Relaxed point defects in Ga2Al8As5P5 (P1)

Each is one defect in a periodic cell, named by the atoms that it adds and removes. Nearby atoms may have rearranged, and its site needn't be the most stable one. Unless it was free, the lattice is the bulk crystal's, which may come from another functional.

Si in place of one P atom (Al72As45Ga18P44Si, charge -1), relaxed in r2SCAN:
180
Lattice="10.2156 -6.4681 9.827 -10.2147 -6.4687 9.8278 3.404 -12.9359 -9.827" pbc="T T T"
P 4.514 -13.731 -7.87
Ga 2.279 -12.895 -7.807
P 1.134 -13.739 -5.905
Al -2.239 -16.187 -3.868
Al 4.572 -16.192 -3.87
As 4.544 -13.745 -3.938
Al 2.221 -12.958 -3.939
As 2.262 -10.5 -3.949
Al 2.221 -6.504 -3.944
Ga 1.085 -16.109 -1.972
Ga 7.895 -16.109 -1.968
P 1.131 -13.728 -1.978
P 7.912 -13.728 -1.976
Al -1.081 -12.88 -1.96
Al 5.706 -12.877 -1.962
Ga 1.088 -9.643 -1.982
P 1.118 -7.26 -1.972
P -1.12 -16.965 -1.933
P 5.689 -16.969 -1.937
P -1.118 -10.497 -1.938
P 5.684 -10.498 -1.938
As -4.548 -16.996 0
As 2.256 -16.963 0.003
As 9.07 -16.966 0
Al -2.238 -16.183 0.009
Al 4.583 -16.187 0.008
As -2.251 -13.723 0.002
As 4.545 -13.726 0.028
Al 2.209 -12.958 -0.006
Al 9.017 -12.963 -0.016
As 2.253 -10.498 0
Al -2.229 -9.717 0.007
Al 4.582 -9.724 0.01
As -2.261 -7.255 0.031
As 4.546 -7.262 0.046
Al 2.21 -6.495 -0.007
As 2.259 -4.035 -0.002
P 1.11 -20.192 1.957
P 7.922 -20.197 1.957
Ga -1.114 -19.338 2.025
Ga 5.701 -19.341 2.01
P -1.132 -16.952 1.966
P 5.682 -16.953 1.961
P 12.484 -16.995 1.964
Al -5.735 -16.129 1.974
Al 1.077 -16.108 1.973
Al 7.896 -16.109 1.97
Si -5.695 -13.732 1.956
P 1.109 -13.725 1.956
P 7.922 -13.725 1.957
Ga -1.126 -12.888 2.02
Ga 5.706 -12.875 2.024
P -1.133 -10.492 1.964
P 5.681 -10.486 1.967
Al 1.074 -9.647 1.969
Al 7.897 -9.646 1.973
P 1.114 -7.261 1.959
Ga -1.108 -6.406 2.025
P -1.123 -4.02 1.964
Al 1.087 -3.174 1.967
P -2.258 -20.202 3.922
P 4.545 -20.193 3.899
Al -4.507 -19.439 3.874
Al 2.294 -19.426 3.871
Al 9.105 -19.427 3.871
As -4.524 -17.002 3.929
As 2.278 -16.966 3.925
As 9.092 -16.97 3.922
Al -2.253 -16.103 3.878
Al 4.569 -16.107 3.874
Al 11.385 -16.099 3.86
P -2.241 -13.722 3.946
P 4.546 -13.722 3.92
P 11.329 -13.722 3.922
Al -4.502 -12.955 3.877
Al 2.295 -12.962 3.868
Al 9.099 -12.964 3.882
As -4.519 -10.483 3.942
As 2.278 -10.502 3.923
As 9.091 -10.502 3.927
Al -2.243 -9.636 3.876
Al 4.567 -9.64 3.876
P -2.261 -7.254 3.921
P 4.549 -7.258 3.932
Al -4.518 -6.5 3.87
Al 2.298 -6.494 3.869
As -4.531 -4.039 3.925
As 2.283 -4.037 3.922
Al -2.243 -3.181 3.875
As 1.145 -20.198 5.898
As 7.952 -20.203 5.89
Al -1.187 -19.428 5.901
Al 5.616 -19.431 5.879
As -1.145 -16.97 5.888
As 5.659 -16.969 5.885
Al -5.635 -16.179 5.947
As -5.658 -13.729 5.919
As 1.158 -13.734 5.903
As 7.935 -13.738 5.9
Al -1.172 -12.965 5.907
Al 5.613 -12.96 5.906
As -7.953 -10.507 5.883
As -1.142 -10.502 5.89
As 5.664 -10.5 5.889
As -5.673 -7.261 5.9
As 1.142 -7.266 5.892
As 7.954 -7.264 5.896
Al -1.189 -6.493 5.899
Al 5.625 -6.49 5.908
As -1.146 -4.038 5.889
As 5.666 -4.033 5.892
Al 1.172 -22.649 5.969
Al 1.171 -16.189 5.969
Al 7.975 -16.191 5.955
Al -5.639 -9.713 5.959
Al 1.169 -9.718 5.959
Al 7.981 -9.718 5.957
P 4.528 -20.191 7.824
Ga -9.122 -9.646 7.846
P 2.288 -23.431 7.9
Ga 4.499 -22.569 7.872
Al 2.312 -19.356 7.893
P 2.287 -16.968 7.9
Ga -2.322 -16.114 7.856
Ga 4.493 -16.107 7.861
P -2.287 -13.728 7.865
P 4.518 -13.723 7.864
Al -4.505 -12.884 7.886
Al 2.313 -12.874 7.88
Al 9.12 -12.884 7.87
P -4.525 -10.501 7.896
P 2.289 -10.493 7.893
P 9.1 -10.503 7.887
Ga -2.318 -9.645 7.856
Ga 4.497 -9.642 7.859
P -2.289 -7.262 7.859
P 4.523 -7.259 7.865
Al -4.502 -6.408 7.874
Al 2.31 -6.412 7.87
Al 5.614 -19.421 9.805
As -1.151 -16.967 9.827
As 5.671 -16.949 9.814
Al 1.178 -16.186 9.845
Al -1.197 -12.957 9.826
Al 5.615 -12.968 9.83
As -1.148 -10.495 9.832
As 5.664 -10.505 9.83
Al -5.627 -9.727 9.84
Al 1.18 -9.723 9.839
Al 7.991 -9.732 9.832
As 1.138 -7.261 9.847
As 7.947 -7.276 9.845
Al -7.999 -6.501 9.816
Al -1.197 -6.488 9.821
Al 5.62 -6.488 9.826
Al 1.186 -22.645 9.851
As 1.117 -20.188 9.865
As 1.135 -13.722 9.856
As -5.664 -7.269 9.857
P 2.256 -16.94 11.795
Al 4.483 -16.138 11.8
P -2.29 -13.729 11.792
P 4.516 -13.741 11.789
P -4.531 -10.493 11.796
P 2.28 -10.489 11.792
Al -2.323 -9.639 11.802
Al 4.491 -9.646 11.799
Ga 2.328 -19.344 11.863
Ga -4.512 -12.88 11.862
Ga 2.299 -12.881 11.851
Al 1.166 -16.101 13.698
Al -1.106 -12.953 13.701
Al -5.641 -9.643 13.705
Al 1.167 -9.64 13.701
P 1.141 -13.718 13.753
As -1.126 -10.495 13.755
Al 2.215 -12.952 15.729
As 2.255 -10.496 15.719
P 1.116 -13.734 17.684
Al -1.092 -12.874 17.704

Si in place of one P atom (Al72As45Ga18P44Si, charge +1), relaxed in r2SCAN:
180
Lattice="10.2156 -6.4681 9.827 -10.2147 -6.4687 9.8278 3.404 -12.9359 -9.827" pbc="T T T"
P 4.519 -13.736 -7.868
Ga 2.283 -12.909 -7.809
P 1.14 -13.743 -5.905
As 2.253 -10.505 -3.951
Al -2.241 -16.188 -3.872
Al 4.571 -16.193 -3.876
As 4.555 -13.744 -3.935
Al 2.229 -12.964 -3.94
Al 4.567 -9.724 -3.896
Al 2.21 -6.492 -3.949
Ga 1.087 -16.113 -1.975
Ga 7.892 -16.109 -1.976
P 1.142 -13.734 -1.975
P 7.928 -13.731 -1.969
Al -1.057 -12.874 -1.97
Al 5.72 -12.88 -1.958
P 5.689 -10.499 -1.952
Ga 1.087 -9.643 -1.98
P 1.124 -7.263 -1.976
Ga 1.08 -3.176 -1.98
P -1.118 -16.969 -1.941
P 5.689 -16.967 -1.938
P -1.117 -10.497 -1.943
As -4.544 -17.002 -0.01
As 2.258 -16.967 -0.001
As 9.06 -16.97 -0.004
Al -2.23 -16.194 0.005
Al 4.581 -16.189 0.006
As -2.214 -13.733 0.01
As 4.555 -13.729 0.027
Al 2.226 -12.959 -0.009
Al 9.019 -12.962 0.001
Al -4.519 -12.923 0.003
As 2.257 -10.501 -0.007
Al -2.217 -9.704 0.006
Al 4.579 -9.726 -0.004
As 4.548 -7.266 0.012
As -2.254 -7.249 0.032
Al 2.214 -6.491 -0.01
As 2.255 -4.035 -0.009
P 1.121 -20.196 1.965
P 7.923 -20.198 1.96
Ga -1.097 -19.346 2.024
Ga 5.707 -19.341 2.029
P -1.123 -16.96 1.961
P 5.679 -16.958 1.965
P 12.467 -17.01 1.964
Al -5.762 -16.16 1.956
Al 1.084 -16.111 1.967
Al 7.886 -16.109 1.966
Si -5.732 -13.757 1.967
P 1.132 -13.73 1.956
P 7.915 -13.728 1.961
Ga -1.08 -12.875 2.016
Ga 5.704 -12.875 2.025
P -1.119 -10.489 1.959
P 5.677 -10.49 1.957
Al 1.087 -9.64 1.964
Al 7.884 -9.641 1.963
P 1.119 -7.259 1.957
Ga -1.1 -6.399 2.024
P -1.127 -4.017 1.959
Al 1.083 -3.178 1.964
P -2.244 -20.205 3.918
P 4.553 -20.194 3.929
Al -4.495 -19.449 3.873
Al 2.305 -19.427 3.882
Al 9.112 -19.43 3.87
As -4.518 -17.001 3.916
As 2.28 -16.972 3.923
As 9.082 -16.976 3.919
Al -2.244 -16.11 3.865
Al 4.564 -16.106 3.873
Al 11.368 -16.108 3.858
P -2.221 -13.728 3.922
P 4.551 -13.726 3.922
P 11.316 -13.727 3.919
Al 2.309 -12.957 3.869
Al 9.086 -12.959 3.881
Al -4.438 -12.904 3.882
As -4.513 -10.468 3.924
As 2.282 -10.502 3.918
As 9.08 -10.501 3.917
Al -2.226 -9.622 3.864
Al 4.567 -9.64 3.868
P 4.552 -7.26 3.914
P -2.254 -7.249 3.919
Al -4.51 -6.494 3.871
Al 2.303 -6.491 3.869
As -4.535 -4.039 3.917
As 2.283 -4.037 3.918
Al -2.247 -3.183 3.871
As 1.155 -20.201 5.91
As 7.96 -20.206 5.899
Al -1.178 -19.433 5.905
Al 5.634 -19.431 5.913
As -1.148 -16.974 5.887
As 5.658 -16.976 5.892
As -5.667 -13.739 5.864
As 1.164 -13.736 5.898
As 7.939 -13.737 5.904
Al -1.156 -12.955 5.908
Al 5.619 -12.958 5.904
As -7.965 -10.503 5.877
As -1.142 -10.5 5.886
As 5.662 -10.502 5.884
As -5.669 -7.264 5.897
As 1.149 -7.266 5.895
As 7.957 -7.263 5.895
Al -1.179 -6.491 5.902
Al 5.629 -6.491 5.898
As -1.147 -4.039 5.886
As 5.663 -4.035 5.887
Al 1.164 -22.651 5.961
Al 1.167 -16.187 5.955
Al 7.97 -16.186 5.954
Al -5.658 -9.708 5.956
Al 1.173 -9.714 5.952
Al 7.974 -9.714 5.951
Ga -2.322 -16.113 7.85
Ga 4.477 -16.103 7.849
Ga -2.321 -9.638 7.847
Ga 4.491 -9.638 7.849
P 2.284 -23.435 7.895
Ga 4.488 -22.577 7.868
P 4.534 -20.199 7.889
Al 2.321 -19.347 7.905
P 2.28 -16.968 7.897
P -2.282 -13.733 7.851
P 4.521 -13.728 7.863
Al -4.488 -12.876 7.862
Al 2.316 -12.871 7.884
Al 9.127 -12.88 7.867
P -4.524 -10.502 7.881
P 2.286 -10.495 7.892
P 9.094 -10.504 7.88
P -2.283 -7.263 7.86
P 4.523 -7.26 7.856
Al -4.493 -6.411 7.876
Al 2.314 -6.409 7.878
Al 1.172 -22.658 9.843
As -1.154 -16.971 9.825
As 5.678 -16.941 9.818
Al 1.166 -16.178 9.836
Al -1.195 -12.954 9.825
Al 5.621 -12.96 9.826
As -1.154 -10.498 9.822
As 5.657 -10.503 9.823
Al -5.634 -9.73 9.831
Al 1.172 -9.719 9.834
Al 7.984 -9.733 9.826
As 7.946 -7.278 9.845
Al -7.991 -6.512 9.818
Al -1.189 -6.489 9.827
Al 5.619 -6.492 9.823
As 1.128 -20.198 9.869
As 1.137 -13.721 9.856
As -5.657 -7.274 9.856
As 1.142 -7.26 9.861
P 2.249 -16.935 11.797
Al 4.465 -16.11 11.788
P -2.292 -13.729 11.784
P 4.515 -13.73 11.787
Ga -4.508 -12.88 11.846
P -4.531 -10.499 11.785
P 2.272 -10.486 11.792
Al -2.328 -9.641 11.792
Al 4.483 -9.643 11.792
Ga 2.308 -19.322 11.886
Ga 2.296 -12.871 11.856
Al 1.146 -16.089 13.697
Al -1.11 -12.952 13.699
As -1.132 -10.498 13.748
Al -5.643 -9.647 13.694
Al 1.156 -9.638 13.701
P 1.138 -13.713 13.751
Al 2.219 -12.953 15.73
As 2.254 -10.497 15.719
P 1.119 -13.736 17.683
Al -1.089 -12.879 17.706

Si in place of one P atom (Al72As45Ga18P44Si, atomic moments summing to 0.5 μB), relaxed in r2SCAN:
180
Lattice="10.2156 -6.4681 9.827 -10.2147 -6.4687 9.8278 3.404 -12.9359 -9.827" pbc="T T T"
P 4.516 -13.734 -7.87
Ga 2.278 -12.906 -7.809
P 1.136 -13.742 -5.905
Al -2.239 -16.188 -3.87
Al 4.572 -16.193 -3.872
As 4.55 -13.744 -3.937
Al 2.225 -12.963 -3.94
As 2.257 -10.503 -3.949
Al 4.573 -9.722 -3.889
Al 2.21 -6.494 -3.949
Ga 1.088 -16.112 -1.974
Ga 7.894 -16.111 -1.973
P 1.137 -13.731 -1.977
P 7.922 -13.73 -1.972
Al -1.068 -12.875 -1.968
Al 5.714 -12.879 -1.961
Ga 1.089 -9.643 -1.979
P 1.121 -7.261 -1.976
Ga 1.086 -3.176 -1.98
P -1.118 -16.967 -1.938
P 5.689 -16.968 -1.937
P -1.118 -10.496 -1.94
P 5.687 -10.498 -1.946
As -4.544 -16.999 -0.007
As 2.258 -16.966 0
As 9.064 -16.968 -0.002
Al -2.23 -16.194 0.008
Al 4.583 -16.189 0.007
As -2.221 -13.731 0.01
As 4.552 -13.728 0.026
Al 2.22 -12.959 -0.009
Al 9.016 -12.962 -0.007
Al -4.533 -12.924 -0.005
As 2.256 -10.499 -0.003
Al -2.218 -9.708 0.008
Al 4.581 -9.725 0.002
As 4.545 -7.264 0.019
As -2.258 -7.25 0.03
Al 2.211 -6.492 -0.01
As 2.257 -4.034 -0.005
P 1.117 -20.195 1.961
P 7.923 -20.197 1.958
Ga -1.104 -19.345 2.023
Ga 5.704 -19.341 2.024
P -1.124 -16.958 1.963
P 5.681 -16.955 1.963
P 12.471 -17.006 1.964
Al -5.752 -16.163 1.965
Al 1.085 -16.112 1.97
Al 7.892 -16.11 1.968
Si -5.729 -13.756 1.963
P 1.129 -13.729 1.955
P 7.917 -13.727 1.959
Ga -1.089 -12.878 2.018
Ga 5.703 -12.875 2.024
P -1.122 -10.489 1.961
P 5.68 -10.487 1.961
Al 1.085 -9.642 1.967
Al 7.891 -9.643 1.968
P 1.116 -7.259 1.957
Ga -1.104 -6.401 2.024
P -1.125 -4.017 1.961
Al 1.086 -3.177 1.966
P -2.25 -20.204 3.92
P 4.549 -20.193 3.922
Al -4.501 -19.447 3.872
Al 2.3 -19.427 3.876
Al 9.107 -19.429 3.87
As -4.519 -17.001 3.923
As 2.281 -16.97 3.924
As 9.085 -16.973 3.922
Al -2.244 -16.111 3.87
Al 4.568 -16.107 3.874
Al 11.375 -16.108 3.861
P -2.224 -13.728 3.927
P 4.55 -13.725 3.923
P 11.318 -13.727 3.92
Al 2.305 -12.958 3.869
Al 9.088 -12.96 3.88
Al -4.448 -12.911 3.88
As -4.515 -10.467 3.93
As 2.281 -10.501 3.921
As 9.084 -10.501 3.922
Al -2.228 -9.626 3.869
Al 4.569 -9.64 3.872
P 4.549 -7.259 3.92
P -2.258 -7.249 3.919
Al -4.515 -6.495 3.869
Al 2.299 -6.492 3.869
As -4.533 -4.038 3.921
As 2.283 -4.037 3.92
Al -2.244 -3.183 3.873
As 1.152 -20.2 5.904
As 7.956 -20.204 5.896
Al -1.182 -19.432 5.903
Al 5.624 -19.431 5.906
As -1.146 -16.972 5.887
As 5.659 -16.973 5.89
As -5.666 -13.736 5.87
As 1.161 -13.734 5.898
As 7.937 -13.737 5.902
Al -1.163 -12.958 5.907
Al 5.616 -12.958 5.905
As -7.96 -10.502 5.879
As -1.141 -10.5 5.886
As 5.663 -10.5 5.886
As -5.672 -7.261 5.896
As 1.145 -7.265 5.894
As 7.954 -7.263 5.894
Al -1.184 -6.492 5.9
Al 5.626 -6.49 5.9
As -1.145 -4.038 5.886
As 5.665 -4.034 5.888
Al 1.169 -22.651 5.964
Al 1.17 -16.188 5.961
Al 7.973 -16.187 5.955
Al -5.65 -9.709 5.959
Al 1.173 -9.715 5.957
Al 7.978 -9.715 5.955
P 2.286 -23.434 7.897
Ga 4.494 -22.577 7.869
P 4.532 -20.196 7.878
Al 2.315 -19.35 7.899
P 2.282 -16.967 7.899
Ga -2.321 -16.114 7.853
Ga 4.483 -16.105 7.853
P -2.286 -13.73 7.854
P 4.518 -13.725 7.863
Al -4.497 -12.88 7.863
Al 2.312 -12.871 7.88
Al 9.123 -12.881 7.867
P -4.524 -10.502 7.885
P 2.288 -10.493 7.892
P 9.097 -10.503 7.884
Ga -2.318 -9.641 7.851
Ga 4.496 -9.639 7.853
P -2.287 -7.261 7.858
P 4.522 -7.259 7.858
Al -4.498 -6.411 7.873
Al 2.311 -6.411 7.875
Al 1.178 -22.656 9.846
As -1.153 -16.968 9.826
As 5.676 -16.939 9.82
Al 1.17 -16.18 9.84
Al -1.198 -12.955 9.823
Al 5.617 -12.961 9.826
As -1.151 -10.496 9.826
As 5.66 -10.503 9.826
Al -5.63 -9.73 9.834
Al 1.176 -9.72 9.837
Al 7.988 -9.733 9.829
As 7.945 -7.277 9.843
Al -7.996 -6.509 9.816
Al -1.192 -6.489 9.823
Al 5.617 -6.491 9.823
As 1.122 -20.195 9.866
As 1.135 -13.719 9.854
As -5.661 -7.272 9.855
As 1.14 -7.26 9.857
P 2.251 -16.934 11.796
Al 4.47 -16.116 11.794
P -2.293 -13.728 11.786
P 4.514 -13.731 11.786
Ga -4.512 -12.88 11.849
P -4.531 -10.496 11.788
P 2.276 -10.485 11.792
Al -2.324 -9.641 11.797
Al 4.488 -9.644 11.795
Ga 2.302 -19.328 11.875
Ga 2.294 -12.873 11.852
Al 1.154 -16.093 13.699
Al -1.11 -12.952 13.698
Al -5.641 -9.647 13.699
Al 1.162 -9.639 13.702
P 1.138 -13.713 13.751
As -1.129 -10.497 13.751
Al 2.215 -12.952 15.729
As 2.256 -10.496 15.718
P 1.117 -13.735 17.683
Al -1.092 -12.878 17.703
